Relaxed structures from a DFT study of the reaction AsH3(g) + Cl* → AsH2* + HCl(g) (exchange with a surface group; the molecule's H atom bonds to the surface group's Cl atom, and the rest of the molecule stays on the surface) at a surface In atom on otherwise clean InP(001)-2×4 with mixed dimers

They can include metastable forms and reference structures, such as a clean host or a free molecule. Learned potentials proposed many of the starting structures, and made any amorphous part.

A slab (AsClH28In50P50), relaxed in r2SCAN+rVV10 with the first 56 atoms held:
130
Lattice="16.6476 0 0 0 16.6476 0 0 0 25" pbc="T T F"
H 0.994 0 6
H 3.168 0 6
H 7.33 0 6
H 9.317 0 6
H 11.492 0 6
H 15.654 0 6
H 3.168 4.162 6
H 5.155 4.162 6
H 7.33 4.162 6
H 11.492 4.162 6
H 13.479 4.162 6
H 15.654 4.162 6
H 0.994 8.324 6
H 3.168 8.324 6
H 7.33 8.324 6
H 9.317 8.324 6
H 11.492 8.324 6
H 15.654 8.324 6
H 3.168 12.486 6
H 5.155 12.486 6
H 7.33 12.486 6
H 11.492 12.486 6
H 13.479 12.486 6
H 15.654 12.486 6
P 2.081 0 6.929
P 6.243 0 6.929
P 10.405 0 6.929
P 14.567 0 6.929
P 2.081 4.162 6.929
P 6.243 4.162 6.929
P 10.405 4.162 6.929
P 14.567 4.162 6.929
P 2.081 8.324 6.929
P 6.243 8.324 6.929
P 10.405 8.324 6.929
P 14.567 8.324 6.929
P 2.081 12.486 6.929
P 6.243 12.486 6.929
P 10.405 12.486 6.929
P 14.567 12.486 6.929
In 2.081 2.081 8.4
In 6.243 2.081 8.4
In 10.405 2.081 8.4
In 14.567 2.081 8.4
In 2.081 6.243 8.4
In 6.243 6.243 8.4
In 10.405 6.243 8.4
In 14.567 6.243 8.4
In 2.081 10.405 8.4
In 6.243 10.405 8.4
In 10.405 10.405 8.4
In 14.567 10.405 8.4
In 2.081 14.567 8.4
In 6.243 14.567 8.4
In 10.405 14.567 8.4
In 14.567 14.567 8.4
P 4.173 2.071 9.847
P 12.515 2.056 9.844
P 8.343 6.206 9.836
P 4.176 10.402 9.839
P 8.343 14.51 9.84
P 0.018 2.113 9.921
P 8.343 2.141 9.868
P 0.016 6.185 9.925
P 12.516 6.243 9.855
P 4.177 6.293 9.876
P 0.021 10.437 9.931
P 12.513 10.388 9.853
P 8.343 10.47 9.875
P 0.017 14.546 9.928
P 4.175 14.542 9.873
P 12.515 14.585 9.855
In 8.363 8.318 11.249
In 8.369 16.632 11.24
In 12.643 0.007 11.314
In 12.518 4.136 11.308
In 4.207 4.168 11.306
In 12.634 8.316 11.298
In 12.5 12.487 11.31
In 4.225 16.642 11.287
In 0.045 0.012 11.413
In 8.401 4.201 11.387
In 0.119 8.296 11.391
In 4.187 8.395 11.353
In 4.18 12.424 11.381
In 8.395 12.515 11.415
In 0.095 4.141 11.492
In 0.154 12.505 11.478
P 10.488 8.245 12.658
P 6.306 8.271 12.73
P 6.313 16.582 12.718
P 10.487 16.574 12.657
P 6.305 4.224 12.822
P 2.174 0.082 12.912
P 14.563 4.088 12.939
P 10.463 4.182 12.851
P 14.661 8.32 12.946
P 2.163 8.428 12.924
P 10.46 12.538 12.879
P 14.589 12.481 12.901
P 6.3 12.563 12.867
P 14.623 0.045 12.996
P 2.204 4.093 12.991
P 2.191 12.39 13.005
In 13.575 6.224 13.949
In 3.127 6.3 13.894
In 3.118 14.572 13.89
In 13.562 10.392 14.008
In 13.534 14.58 13.972
In 3.441 2.052 14.116
In 13.339 2.057 14.13
In 10.68 10.321 14.134
In 6.471 10.376 14.105
In 6.459 2.042 14.157
In 10.303 1.987 14.161
In 5.937 6.29 14.409
In 10.755 6.271 14.376
In 10.697 14.633 14.443
In 5.916 14.624 14.474
In 1.764 10.376 14.9
P 8.571 9.727 15.512
In 8.302 15.773 15.465
In 8.371 7.075 15.603
Cl 4.566 10.297 15.697
P 8.379 1.67 15.819
H 8.487 10.359 16.777
As 8.228 6.767 18.437
H 8.032 5.339 18.867
H 7.046 7.328 19.18
H 9.263 7.114 19.478

A slab (AsClH28In50P50), relaxed in r2SCAN+rVV10 with the first 56 atoms held:
130
Lattice="16.6476 0 0 0 16.6476 0 0 0 25" pbc="T T F"
H 0.994 0 6
H 3.168 0 6
H 7.33 0 6
H 9.317 0 6
H 11.492 0 6
H 15.654 0 6
H 3.168 4.162 6
H 5.155 4.162 6
H 7.33 4.162 6
H 11.492 4.162 6
H 13.479 4.162 6
H 15.654 4.162 6
H 0.994 8.324 6
H 3.168 8.324 6
H 7.33 8.324 6
H 9.317 8.324 6
H 11.492 8.324 6
H 15.654 8.324 6
H 3.168 12.486 6
H 5.155 12.486 6
H 7.33 12.486 6
H 11.492 12.486 6
H 13.479 12.486 6
H 15.654 12.486 6
P 2.081 0 6.929
P 6.243 0 6.929
P 10.405 0 6.929
P 14.567 0 6.929
P 2.081 4.162 6.929
P 6.243 4.162 6.929
P 10.405 4.162 6.929
P 14.567 4.162 6.929
P 2.081 8.324 6.929
P 6.243 8.324 6.929
P 10.405 8.324 6.929
P 14.567 8.324 6.929
P 2.081 12.486 6.929
P 6.243 12.486 6.929
P 10.405 12.486 6.929
P 14.567 12.486 6.929
In 2.081 2.081 8.4
In 6.243 2.081 8.4
In 10.405 2.081 8.4
In 14.567 2.081 8.4
In 2.081 6.243 8.4
In 6.243 6.243 8.4
In 10.405 6.243 8.4
In 14.567 6.243 8.4
In 2.081 10.405 8.4
In 6.243 10.405 8.4
In 10.405 10.405 8.4
In 14.567 10.405 8.4
In 2.081 14.567 8.4
In 6.243 14.567 8.4
In 10.405 14.567 8.4
In 14.567 14.567 8.4
P 4.175 2.074 9.844
P 12.514 2.071 9.847
P 8.342 6.196 9.833
P 8.342 14.52 9.834
P 0.022 2.119 9.928
P 8.343 2.145 9.869
P 0.022 6.203 9.947
P 4.172 6.246 9.852
P 12.516 6.252 9.856
P 0.021 10.434 9.926
P 4.174 10.386 9.852
P 12.514 10.382 9.856
P 8.343 10.461 9.871
P 0.022 14.535 9.942
P 4.171 14.582 9.855
P 12.517 14.587 9.858
In 8.376 16.639 11.241
In 4.222 0.016 11.301
In 12.641 0.018 11.311
In 4.213 4.154 11.329
In 12.512 4.154 11.323
In 4.23 8.313 11.305
In 8.371 8.308 11.251
In 12.63 8.316 11.317
In 4.213 12.48 11.31
In 12.5 12.482 11.308
In 0.049 0.013 11.418
In 8.406 4.199 11.399
In 0.047 8.329 11.418
In 8.408 12.516 11.39
In 0.093 4.148 11.516
In 0.087 12.473 11.483
P 6.314 8.228 12.719
P 10.481 8.229 12.668
P 6.314 16.583 12.712
P 10.49 16.587 12.66
P 6.309 4.224 12.837
P 6.309 12.555 12.822
P 2.179 0.059 12.927
P 10.459 4.219 12.874
P 2.185 8.33 12.914
P 14.563 12.447 12.933
P 10.454 12.554 12.871
P 14.627 0.059 12.99
P 2.227 4.112 12.989
P 14.552 4.124 12.954
P 14.625 8.322 12.999
P 2.197 12.451 12.989
In 3.222 14.606 13.948
In 13.468 6.229 14.028
In 3.342 10.358 14.047
In 13.558 14.587 13.951
In 3.436 2.061 14.119
In 13.344 2.08 14.125
In 3.2 6.246 14.111
In 10.485 10.323 14.112
In 6.279 10.351 14.113
In 13.429 10.375 14.055
In 6.464 2.038 14.167
In 10.31 2.01 14.161
In 6.036 14.604 14.449
In 10.739 14.639 14.44
In 6.073 6.278 14.471
In 10.595 6.303 14.473
H 16.289 5.781 14.976
P 8.378 9.743 15.515
In 8.38 15.793 15.48
P 8.388 1.678 15.823
As 0.793 6.26 15.832
In 8.329 7.07 15.987
H 0.126 7.53 16.3
H 8.396 10.478 16.725
H 0.431 5.437 17.047
Cl 8.366 7.065 18.374

A slab (AsClH28In50P50), relaxed in r2SCAN+rVV10 with the first 56 atoms held:
130
Lattice="16.6476 0 0 0 16.6476 0 0 0 25" pbc="T T F"
H 0.994 0 6
H 3.168 0 6
H 7.33 0 6
H 9.317 0 6
H 11.492 0 6
H 15.654 0 6
H 3.168 4.162 6
H 5.155 4.162 6
H 7.33 4.162 6
H 11.492 4.162 6
H 13.479 4.162 6
H 15.654 4.162 6
H 0.994 8.324 6
H 3.168 8.324 6
H 7.33 8.324 6
H 9.317 8.324 6
H 11.492 8.324 6
H 15.654 8.324 6
H 3.168 12.486 6
H 5.155 12.486 6
H 7.33 12.486 6
H 11.492 12.486 6
H 13.479 12.486 6
H 15.654 12.486 6
P 2.081 0 6.929
P 6.243 0 6.929
P 10.405 0 6.929
P 14.567 0 6.929
P 2.081 4.162 6.929
P 6.243 4.162 6.929
P 10.405 4.162 6.929
P 14.567 4.162 6.929
P 2.081 8.324 6.929
P 6.243 8.324 6.929
P 10.405 8.324 6.929
P 14.567 8.324 6.929
P 2.081 12.486 6.929
P 6.243 12.486 6.929
P 10.405 12.486 6.929
P 14.567 12.486 6.929
In 2.081 2.081 8.4
In 6.243 2.081 8.4
In 10.405 2.081 8.4
In 14.567 2.081 8.4
In 2.081 6.243 8.4
In 6.243 6.243 8.4
In 10.405 6.243 8.4
In 14.567 6.243 8.4
In 2.081 10.405 8.4
In 6.243 10.405 8.4
In 10.405 10.405 8.4
In 14.567 10.405 8.4
In 2.081 14.567 8.4
In 6.243 14.567 8.4
In 10.405 14.567 8.4
In 14.567 14.567 8.4
P 4.172 2.073 9.848
P 12.512 2.072 9.843
P 8.342 6.197 9.833
P 8.342 14.52 9.834
P 0.024 2.119 9.928
P 8.344 2.144 9.869
P 0.025 6.202 9.947
P 4.171 6.247 9.855
P 12.515 6.25 9.853
P 0.024 10.433 9.926
P 4.173 10.386 9.857
P 12.513 10.385 9.851
P 8.344 10.462 9.871
P 0.024 14.534 9.943
P 4.171 14.58 9.857
P 12.517 14.588 9.857
In 8.381 8.309 11.25
In 8.378 16.638 11.241
In 4.223 0.013 11.304
In 12.641 0.02 11.307
In 4.208 4.153 11.331
In 12.509 4.154 11.323
In 4.231 8.315 11.312
In 12.63 8.316 11.309
In 4.217 12.48 11.317
In 12.502 12.481 11.303
In 0.049 0.013 11.418
In 8.417 4.199 11.397
In 0.051 8.328 11.418
In 8.411 12.516 11.391
In 0.088 4.147 11.517
In 0.092 12.472 11.483
P 6.324 8.226 12.719
P 10.489 8.235 12.666
P 6.317 16.579 12.713
P 10.492 16.591 12.66
P 6.314 4.215 12.829
P 6.315 12.551 12.828
P 2.179 0.061 12.93
P 14.543 4.111 12.934
P 10.463 4.227 12.879
P 2.18 8.323 12.94
P 14.567 12.447 12.928
P 10.46 12.559 12.868
P 14.627 0.059 12.988
P 2.216 4.125 13.015
P 14.618 8.331 12.97
P 2.201 12.449 12.995
In 13.562 14.586 13.946
In 3.325 6.249 14.022
In 3.225 14.608 13.95
In 3.441 2.061 14.121
In 13.347 2.079 14.123
In 13.577 6.223 14.105
In 6.294 10.346 14.119
In 10.498 10.33 14.107
In 3.352 10.357 14.054
In 13.44 10.374 14.051
In 6.469 2.032 14.167
In 10.314 2.015 14.16
In 10.747 14.643 14.438
In 6.196 6.266 14.479
In 10.709 6.314 14.458
In 6.04 14.603 14.454
H 0.481 5.875 14.984
P 8.4 9.743 15.516
In 8.388 15.792 15.481
P 8.393 1.678 15.823
As 15.94 6.221 15.848
In 8.457 7.072 15.987
H 16.536 7.469 16.452
H 8.416 10.479 16.725
H 16.308 5.302 16.99
Cl 8.423 7.064 18.374

A slab (AsH27In50P50), relaxed in r2SCAN+rVV10 with the first 56 atoms held:
128
Lattice="16.6476 0 0 0 16.6476 0 0 0 25" pbc="T T F"
H 0.994 0 6
H 3.168 0 6
H 7.33 0 6
H 9.317 0 6
H 11.492 0 6
H 15.654 0 6
H 3.168 4.162 6
H 5.155 4.162 6
H 7.33 4.162 6
H 11.492 4.162 6
H 13.479 4.162 6
H 15.654 4.162 6
H 0.994 8.324 6
H 3.168 8.324 6
H 7.33 8.324 6
H 9.317 8.324 6
H 11.492 8.324 6
H 15.654 8.324 6
H 3.168 12.486 6
H 5.155 12.486 6
H 7.33 12.486 6
H 11.492 12.486 6
H 13.479 12.486 6
H 15.654 12.486 6
P 2.081 0 6.929
P 6.243 0 6.929
P 10.405 0 6.929
P 14.567 0 6.929
P 2.081 4.162 6.929
P 6.243 4.162 6.929
P 10.405 4.162 6.929
P 14.567 4.162 6.929
P 2.081 8.324 6.929
P 6.243 8.324 6.929
P 10.405 8.324 6.929
P 14.567 8.324 6.929
P 2.081 12.486 6.929
P 6.243 12.486 6.929
P 10.405 12.486 6.929
P 14.567 12.486 6.929
In 2.081 2.081 8.4
In 6.243 2.081 8.4
In 10.405 2.081 8.4
In 14.567 2.081 8.4
In 2.081 6.243 8.4
In 6.243 6.243 8.4
In 10.405 6.243 8.4
In 14.567 6.243 8.4
In 2.081 10.405 8.4
In 6.243 10.405 8.4
In 10.405 10.405 8.4
In 14.567 10.405 8.4
In 2.081 14.567 8.4
In 6.243 14.567 8.4
In 10.405 14.567 8.4
In 14.567 14.567 8.4
P 4.171 2.055 9.842
P 12.514 2.07 9.847
P 8.343 6.219 9.844
P 12.509 10.391 9.843
P 8.342 14.501 9.844
P 4.17 14.581 9.85
P 0.026 2.109 9.918
P 8.344 2.144 9.871
P 0.027 6.173 9.917
P 4.171 6.234 9.855
P 12.512 6.308 9.885
P 0.026 10.44 9.924
P 4.174 10.39 9.854
P 8.344 10.471 9.875
P 12.515 14.542 9.876
P 0.03 14.564 9.917
In 8.382 16.628 11.236
In 4.222 0.001 11.308
In 4.201 4.128 11.316
In 12.504 4.172 11.297
In 4.236 8.312 11.292
In 8.395 8.335 11.267
In 4.214 12.49 11.313
In 12.641 16.643 11.29
In 0.057 0.018 11.419
In 8.418 4.208 11.388
In 16.633 8.286 11.362
In 12.631 8.401 11.383
In 12.525 12.418 11.378
In 8.43 12.505 11.429
In 0.087 4.133 11.49
In 0.038 12.524 11.453
P 6.318 8.241 12.725
P 10.473 8.323 12.74
P 6.318 16.561 12.711
P 10.495 16.588 12.657
P 6.305 4.174 12.809
P 6.299 12.535 12.832
P 2.186 0.047 12.936
P 14.563 4.078 12.923
P 10.463 4.226 12.874
P 2.136 8.325 12.868
P 14.594 12.406 12.924
P 10.468 12.522 12.921
P 14.633 0.077 12.972
P 2.198 4.079 12.996
P 14.653 8.412 12.965
P 2.168 12.492 12.953
In 3.174 6.243 13.929
In 13.686 6.264 13.891
In 13.655 14.558 13.901
In 3.19 10.38 14.011
In 3.247 14.6 13.979
In 3.449 2.033 14.134
In 13.338 2.061 14.121
In 6.068 10.351 14.149
In 6.485 2.003 14.166
In 10.315 2.011 14.152
In 10.414 10.367 14.279
In 5.976 6.222 14.395
In 10.879 6.319 14.403
In 10.84 14.637 14.424
In 6.082 14.588 14.459
In 15.48 10.449 14.659
H 13.057 9.34 15.379
In 8.394 7.13 15.487
P 8.166 9.77 15.505
H 12.936 11.509 15.524
In 8.465 15.761 15.466
P 8.405 1.657 15.821
As 12.242 10.332 16.21
H 8.229 10.291 16.82
